Relaxed surfaces of CoNiO2 (R-3m)

Miller indices refer to the conventional cell with roughly a = 3.0 Å, c = 14.6 Å. A slab's termination, or an adsorbate's site, needn't be the most stable one. Unless it was free, the lattice is the bulk crystal's, which may come from another functional.

A (10-14) slab with CO added as an adsorbate (1 C, 8 Co, 8 Ni and 17 O atoms, net moment 8 μB), relaxed in r2SCAN+U with the first 8 atoms held:
34
Lattice="-5.9812 0 0 -2.9906 -5.9582 0 0 0 20.374" pbc="T T F"
Co -7.48 -4.52 5.748
Co -4.489 -4.52 5.748
O -5.984 -3.006 5.737
O -2.994 -3.006 5.738
O -5.984 -0.052 5.748
O -2.994 -0.052 5.748
Ni -4.489 -1.532 5.789
Ni -1.498 -1.532 5.788
O -7.481 -4.507 7.891
O -4.488 -4.507 7.891
Co -5.984 -3.007 7.866
Co -2.994 -3.004 7.865
O -4.49 -1.491 7.859
O -1.497 -1.491 7.859
Ni -5.984 -0.016 7.871
Ni -2.994 -0.016 7.864
O -5.984 -5.952 9.979
O -2.994 -5.949 10.008
Ni -7.486 -4.485 10.01
Ni -4.482 -4.485 10.01
O -5.984 -3.009 10.01
O -2.994 -3.002 10.009
Co -4.496 -1.488 10.006
Co -1.491 -1.489 10.005
Co -5.983 -5.932 12.095
O -7.467 -4.44 12.125
O -4.499 -4.442 12.125
Ni -5.984 -2.973 12.071
Ni -2.993 -2.972 12.07
O -4.479 -1.505 12.135
O -1.507 -1.504 12.133
Co -0.005 -0.003 12.24
C -8.915 -5.875 14.387
O -8.856 -5.85 15.512

A (10-14) slab with CO added as an adsorbate (1 C, 8 Co, 8 Ni and 17 O atoms, net moment 8 μB), relaxed in r2SCAN+U with the first 8 atoms held:
34
Lattice="-5.9812 0 0 -2.9906 -5.9582 0 0 0 20.374" pbc="T T F"
Co -7.48 -4.52 5.748
Co -4.489 -4.52 5.748
O -5.984 -3.006 5.737
O -2.994 -3.006 5.738
O -5.984 -0.052 5.748
O -2.994 -0.052 5.748
Ni -4.489 -1.532 5.789
Ni -1.498 -1.532 5.788
O -7.48 -4.506 7.891
O -4.487 -4.507 7.891
Co -5.984 -3.005 7.865
Co -2.993 -3.003 7.865
O -4.49 -1.49 7.86
O -1.496 -1.489 7.859
Ni -5.983 -0.015 7.869
Ni -2.993 -0.016 7.863
O -5.983 -5.953 9.978
O -2.991 -5.946 10.012
Ni -7.481 -4.48 10.007
Ni -4.486 -4.48 10.006
O -5.984 -3.001 10.004
O -2.992 -3.005 10.004
Co -4.488 -1.492 10.009
Co -1.496 -1.492 10.007
Co -5.985 -5.932 12.106
O -7.467 -4.434 12.12
O -4.506 -4.433 12.115
Ni -5.984 -2.968 12.072
Ni -2.994 -2.974 12.071
O -4.472 -1.513 12.141
O -1.51 -1.51 12.138
Co -2.994 -5.949 12.181
C -0.048 -0.055 14.426
O -6.015 -0.153 15.547

A (10-14) slab with CO added as an adsorbate (1 C, 8 Co, 8 Ni and 17 O atoms, net moment 10 μB), relaxed in r2SCAN+U with the first 8 atoms held:
34
Lattice="-5.9812 0 0 -2.9906 -5.9582 0 0 0 20.374" pbc="T T F"
Co -7.48 -4.52 5.748
Co -4.489 -4.52 5.748
O -5.984 -3.006 5.737
O -2.994 -3.006 5.738
O -5.984 -0.052 5.748
O -2.994 -0.052 5.748
Ni -4.489 -1.532 5.789
Ni -1.498 -1.532 5.788
O -7.478 -4.504 7.891
O -4.491 -4.504 7.891
Co -5.984 -3.004 7.869
Co -2.994 -3.005 7.864
O -4.491 -1.493 7.859
O -1.498 -1.493 7.859
Ni -5.984 -0.015 7.864
Ni -2.994 -0.018 7.866
O -5.984 -5.955 9.978
O -2.994 -5.952 9.975
Ni -7.477 -4.48 10.007
Ni -4.493 -4.48 10.007
O -5.985 -3.007 10.049
O -2.995 -3.007 10.009
Co -4.494 -1.499 10.01
Co -1.493 -1.499 10.009
Co -5.985 -5.926 12.109
Co -2.995 -5.939 12.105
O -7.501 -4.461 12.118
O -4.477 -4.457 12.121
Ni -2.991 -2.967 12.067
O -4.468 -1.479 12.14
O -1.509 -1.48 12.136
Ni -5.986 -2.973 12.184
C -5.912 -2.81 14.269
O -5.792 -2.547 15.358

A (10-14) slab with CO added as an adsorbate (1 C, 8 Co, 8 Ni and 17 O atoms, net moment 6 μB), relaxed in r2SCAN+U with the first 8 atoms held:
34
Lattice="-5.9812 0 0 -2.9906 -5.9582 0 0 0 20.374" pbc="T T F"
Co -7.48 -4.52 5.748
Co -4.489 -4.52 5.748
O -5.984 -3.006 5.737
O -2.994 -3.006 5.738
O -5.984 -0.052 5.748
O -2.994 -0.052 5.748
Ni -4.489 -1.532 5.789
Ni -1.498 -1.532 5.788
O -7.49 -4.515 7.896
O -4.478 -4.515 7.895
Co -5.984 -3.009 7.871
Co -2.993 -3.001 7.87
O -4.498 -1.482 7.862
O -1.488 -1.482 7.863
Ni -5.984 -0.016 7.868
Ni -2.993 -0.016 7.87
O -5.983 -5.95 9.967
Ni -7.474 -4.476 10.022
Ni -4.491 -4.477 10.02
O -5.981 -2.995 9.993
O -2.993 -3.009 9.995
Co -4.482 -1.494 10.019
Co -1.504 -1.495 10.021
O -2.993 -5.944 10.153
Co -5.98 -5.932 12.114
Co -2.99 -5.946 12.146
O -7.439 -4.417 12.102
O -4.502 -4.43 12.102
Ni -2.99 -2.987 12.075
Ni -5.982 -2.949 12.076
O -4.47 -1.509 12.12
O -1.532 -1.522 12.12
C -8.936 -5.928 14.002
O -8.892 -5.906 15.131

A (10-14) slab with CO added as an adsorbate (1 C, 8 Co, 8 Ni and 17 O atoms, net moment 8 μB), relaxed in r2SCAN+U with the first 8 atoms held:
34
Lattice="-5.9812 0 0 -2.9906 -5.9582 0 0 0 20.374" pbc="T T F"
Co -7.48 -4.52 5.748
Co -4.489 -4.52 5.748
O -5.984 -3.006 5.737
O -2.994 -3.006 5.738
O -5.984 -0.052 5.748
O -2.994 -0.052 5.748
Ni -4.489 -1.532 5.789
Ni -1.498 -1.532 5.788
O -7.478 -4.502 7.891
O -4.49 -4.502 7.892
Co -5.984 -3.004 7.872
Co -2.994 -3.004 7.864
O -4.491 -1.493 7.859
O -1.496 -1.493 7.859
Ni -5.984 -0.014 7.864
Ni -2.994 -0.017 7.865
O -5.984 -5.952 9.976
O -2.993 -5.95 9.974
Ni -7.476 -4.479 10.008
Ni -4.492 -4.478 10.008
O -5.985 -3.005 10.049
O -2.994 -3.004 10.009
Co -4.493 -1.496 10.008
Co -1.494 -1.496 10.008
Co -5.984 -5.931 12.11
Co -2.994 -5.935 12.106
O -7.496 -4.457 12.122
O -4.471 -4.457 12.122
Ni -2.992 -2.964 12.067
O -4.471 -1.476 12.137
O -1.515 -1.475 12.135
Ni -5.986 -2.971 12.176
C -5.921 -2.875 14.281
O -5.833 -2.742 15.396

A (10-14) slab with CO added as an adsorbate (1 C, 8 Co, 8 Ni and 17 O atoms, net moment 8 μB), relaxed in r2SCAN+U with the first 8 atoms held:
34
Lattice="-5.9812 0 0 -2.9906 -5.9582 0 0 0 20.374" pbc="T T F"
Co -7.48 -4.52 5.748
Co -4.489 -4.52 5.748
O -5.984 -3.006 5.737
O -2.994 -3.006 5.738
O -5.984 -0.052 5.748
O -2.994 -0.052 5.748
Ni -4.489 -1.532 5.789
Ni -1.498 -1.532 5.788
O -7.481 -4.506 7.893
O -4.487 -4.506 7.892
Co -5.984 -3.006 7.867
Co -2.994 -3.004 7.866
O -4.491 -1.49 7.86
O -1.496 -1.49 7.86
Ni -5.984 -0.015 7.873
Ni -2.994 -0.015 7.865
O -5.984 -5.95 9.98
O -2.994 -5.947 10.015
Ni -7.484 -4.483 10.01
Ni -4.483 -4.483 10.01
O -5.984 -3.007 10.01
O -2.993 -3.004 10.008
Co -4.494 -1.488 10.007
Co -1.493 -1.488 10.007
Co -5.982 -5.932 12.104
O -7.464 -4.432 12.129
O -4.5 -4.434 12.127
Ni -5.983 -2.967 12.075
Ni -2.992 -2.963 12.068
O -4.476 -1.501 12.132
O -1.508 -1.501 12.131
Co -5.984 -0.011 12.23
C -2.944 -5.484 14.341
O -2.888 -4.938 15.326

A (10-14) slab with H2O added as an adsorbate (8 Co, 2 H, 8 Ni and 17 O atoms, net moment 8 μB), relaxed in r2SCAN+U with the first 8 atoms held:
35
Lattice="-5.9812 0 0 -2.9906 -5.9582 0 0 0 20.374" pbc="T T F"
Co -7.48 -4.52 5.748
Co -4.489 -4.52 5.748
O -5.984 -3.006 5.737
O -2.994 -3.006 5.738
O -5.984 -0.052 5.748
O -2.994 -0.052 5.748
Ni -4.489 -1.532 5.789
Ni -1.498 -1.532 5.788
O -7.481 -4.505 7.892
O -4.492 -4.502 7.892
Co -5.987 -3.003 7.871
Co -2.995 -3.003 7.864
O -4.492 -1.493 7.861
O -1.499 -1.494 7.859
Ni -5.988 -0.017 7.864
Ni -2.995 -0.019 7.866
Ni -7.481 -4.48 10.003
Ni -4.497 -4.479 10.006
O -5.988 -3.002 10.037
O -2.995 -2.999 10.014
Co -4.497 -1.496 10.015
Co -1.5 -1.499 10.02
O -2.993 0 9.98
O -0.016 0 9.975
Co -5.999 -5.919 12.123
Co -2.991 -5.922 12.102
O -7.504 -4.453 12.097
O -4.478 -4.458 12.117
Ni -3.009 -2.971 12.074
Ni -5.982 -2.993 12.161
O -4.486 -1.474 12.157
O -1.532 -1.473 12.195
H -6.911 -2.001 13.929
O -6.264 -2.65 14.286
H -5.487 -2.126 14.515

A (10-14) slab with H2O added as an adsorbate (8 Co, 2 H, 8 Ni and 17 O atoms, net moment 6 μB), relaxed in r2SCAN+U with the first 8 atoms held:
35
Lattice="-5.9812 0 0 -2.9906 -5.9582 0 0 0 20.374" pbc="T T F"
Co -7.48 -4.52 5.748
Co -4.489 -4.52 5.748
O -5.984 -3.006 5.737
O -2.994 -3.006 5.738
O -5.984 -0.052 5.748
O -2.994 -0.052 5.748
Ni -4.489 -1.532 5.789
Ni -1.498 -1.532 5.788
O -7.477 -4.501 7.893
O -4.492 -4.5 7.892
Co -5.985 -3.003 7.868
Co -2.994 -3.002 7.869
O -4.487 -1.494 7.86
O -1.5 -1.494 7.861
Ni -5.985 -0.015 7.864
Ni -2.994 -0.016 7.867
O -5.983 -5.957 9.991
O -2.995 -5.949 9.955
Ni -7.491 -4.489 10.008
Ni -4.476 -4.491 10.006
O -5.987 -3.009 10.029
O -2.994 -2.987 10.028
Co -4.504 -1.481 10.013
Co -1.489 -1.481 10.016
Co -5.993 -5.929 12.113
O -7.49 -4.462 12.113
O -4.438 -4.491 12.104
Ni -5.984 -2.979 12.073
Ni -2.997 -2.992 12.082
Co -2.989 -5.936 12.209
O -4.552 -1.458 12.157
O -1.503 -1.501 12.195
H -0.929 -1.042 14.004
O -0.335 -0.401 14.443
H -5.525 -0.909 14.655

A (10-14) slab with H2O added as an adsorbate (8 Co, 2 H, 8 Ni and 17 O atoms, net moment 8 μB), relaxed in r2SCAN+U with the first 8 atoms held:
35
Lattice="-5.9812 0 0 -2.9906 -5.9582 0 0 0 20.374" pbc="T T F"
Co -7.48 -4.52 5.748
Co -4.489 -4.52 5.748
O -5.984 -3.006 5.737
O -2.994 -3.006 5.738
O -5.984 -0.052 5.748
O -2.994 -0.052 5.748
Ni -4.489 -1.532 5.789
Ni -1.498 -1.532 5.788
O -7.479 -4.504 7.893
O -4.489 -4.502 7.893
Co -5.984 -3.003 7.871
Co -2.993 -3.002 7.865
O -4.49 -1.492 7.861
O -1.497 -1.493 7.861
Ni -5.985 -0.017 7.865
Ni -2.993 -0.018 7.867
O -5.981 -5.956 9.982
O -2.998 -5.956 9.975
Ni -7.476 -4.478 10.005
Ni -4.492 -4.478 10.006
O -5.985 -3 10.036
O -2.991 -2.997 10.015
Co -4.492 -1.494 10.016
Co -1.495 -1.495 10.02
Co -5.991 -5.916 12.126
Co -2.99 -5.917 12.102
O -7.498 -4.45 12.102
O -4.471 -4.453 12.112
Ni -3 -2.967 12.076
Ni -5.976 -2.992 12.156
O -4.478 -1.472 12.158
O -1.524 -1.466 12.195
H -6.855 -1.995 13.974
O -6.175 -2.628 14.284
H -5.383 -2.088 14.397

A (10-14) slab with H2O added as an adsorbate (8 Co, 2 H, 8 Ni and 17 O atoms, net moment 8 μB), relaxed in r2SCAN+U with the first 8 atoms held:
35
Lattice="-5.9812 0 0 -2.9906 -5.9582 0 0 0 20.374" pbc="T T F"
Co -7.48 -4.52 5.748
Co -4.489 -4.52 5.748
O -5.984 -3.006 5.737
O -2.994 -3.006 5.738
O -5.984 -0.052 5.748
O -2.994 -0.052 5.748
Ni -4.489 -1.532 5.789
Ni -1.498 -1.532 5.788
O -7.48 -4.508 7.892
O -4.487 -4.506 7.891
Co -5.985 -3.004 7.863
Co -2.993 -3.003 7.865
O -4.49 -1.491 7.859
O -1.497 -1.49 7.86
Ni -5.984 -0.017 7.87
Ni -2.993 -0.018 7.865
O -5.98 -5.957 9.98
O -2.995 -5.954 10.007
Ni -7.481 -4.482 10.005
Ni -4.487 -4.482 10.003
O -5.99 -2.997 10.004
O -2.989 -3.001 10.008
Co -4.49 -1.491 10.012
Co -1.497 -1.489 10.018
Co -5.991 -5.929 12.114
O -7.46 -4.432 12.11
O -4.506 -4.44 12.098
Ni -5.978 -2.978 12.066
Ni -3.003 -2.98 12.081
O -4.477 -1.51 12.14
Co -2.979 -5.912 12.186
O -1.53 -1.522 12.197
H -0.948 -1.07 13.905
O -0.341 -0.435 14.351
H -5.561 -0.959 14.621

A (10-14) slab (8 Co, 8 Ni and 16 O atoms, net moment 8 μB), relaxed in r2SCAN+U with the first 8 atoms held:
32
Lattice="-5.9812 0 0 -2.9906 -5.9582 0 0 0 20.374" pbc="T T F"
Co -7.48 -4.52 5.748
Co -4.489 -4.52 5.748
O -5.984 -3.006 5.737
O -2.994 -3.006 5.738
O -5.984 -0.052 5.748
O -2.994 -0.052 5.748
Ni -4.489 -1.532 5.789
Ni -1.498 -1.532 5.788
O -7.479 -4.504 7.893
O -4.489 -4.504 7.893
Co -5.984 -3.004 7.867
Co -2.994 -3.004 7.867
O -4.489 -1.491 7.861
O -1.498 -1.491 7.86
Ni -5.984 -0.015 7.868
Ni -2.994 -0.016 7.868
O -5.984 -5.95 9.985
O -2.994 -5.95 9.985
Ni -7.48 -4.481 10.011
Ni -4.489 -4.481 10.01
O -5.984 -3.005 10.018
O -2.994 -3.006 10.018
Co -4.489 -1.492 10.011
Co -1.499 -1.492 10.012
Co -5.984 -5.934 12.13
Co -2.994 -5.934 12.129
O -7.48 -4.445 12.13
O -4.489 -4.444 12.13
Ni -5.985 -2.966 12.09
Ni -2.994 -2.965 12.09
O -4.489 -1.491 12.14
O -1.499 -1.49 12.141
